Relaxed surfaces of Ni3Ir13 (Amm2)

Miller indices refer to the conventional cell with roughly a = 5.5 Å, b = 8.7 Å, c = 9.4 Å. A slab's termination, or an adsorbate's site, needn't be the most stable one. Unless it was free, the lattice is the bulk crystal's, which may come from another functional.

A (031) slab (52 Ir and 12 Ni atoms, net moment 1.5 μB), relaxed in r2SCAN with the first 24 atoms held:
64
Lattice="5.4244 0 0 0 14.6813 0 0 0 24.8373" pbc="T T F"
Ir 1.346 3.079 10.599
Ir 4.078 3.079 10.599
Ir 1.356 11.173 10.799
Ir 4.068 11.173 10.799
Ir 0 5.344 11.238
Ir 2.712 5.342 11.231
Ir 0 13.416 11.487
Ir 2.712 13.412 11.481
Ir 1.343 7.566 11.909
Ir 4.081 7.566 11.909
Ni 1.353 0.969 12.173
Ni 4.071 0.969 12.173
Ir 0 9.799 12.664
Ir 2.712 9.796 12.668
Ni 0 3.191 12.861
Ir 2.712 3.212 12.869
Ir 1.346 12.018 13.351
Ir 4.078 12.018 13.351
Ir 1.356 5.431 13.551
Ir 4.068 5.431 13.551
Ir 0 14.283 13.99
Ir 2.712 14.281 13.983
Ir 0 7.674 14.239
Ir 2.712 7.67 14.233
Ir 0 6.59 7.359
Ir 2.712 6.595 7.362
Ni 0 0.106 7.535
Ir 2.712 0.102 7.493
Ir 1.332 8.746 7.921
Ir 4.092 8.746 7.921
Ir 1.373 2.263 8.09
Ir 4.052 2.263 8.09
Ir 0 10.98 8.523
Ir 2.712 10.99 8.482
Ir 2.712 4.455 8.621
Ir 0 4.436 8.67
Ir 1.344 13.238 9.092
Ir 4.081 13.238 9.092
Ni 1.355 6.686 9.482
Ni 4.069 6.686 9.482
Ir 0 0.849 9.94
Ir 2.712 0.848 9.933
Ni 0 8.945 10.134
Ir 2.712 8.961 10.131
Ir 1.341 1.829 14.632
Ir 4.083 1.829 14.632
Ni 1.361 9.913 14.887
Ni 4.064 9.913 14.887
Ir 0 4.084 15.391
Ir 2.712 4.103 15.403
Ir 2.712 12.23 15.708
Ni 0 12.264 15.686
Ir 1.355 6.344 16.136
Ir 4.069 6.344 16.136
Ir 1.369 14.43 16.291
Ir 4.056 14.43 16.291
Ir 0 8.591 16.67
Ir 2.712 8.598 16.678
Ir 0 1.93 16.918
Ir 2.712 1.935 16.936
Ir 1.336 10.724 17.241
Ir 4.089 10.724 17.241
Ni 1.328 4.042 17.477
Ni 4.097 4.042 17.477
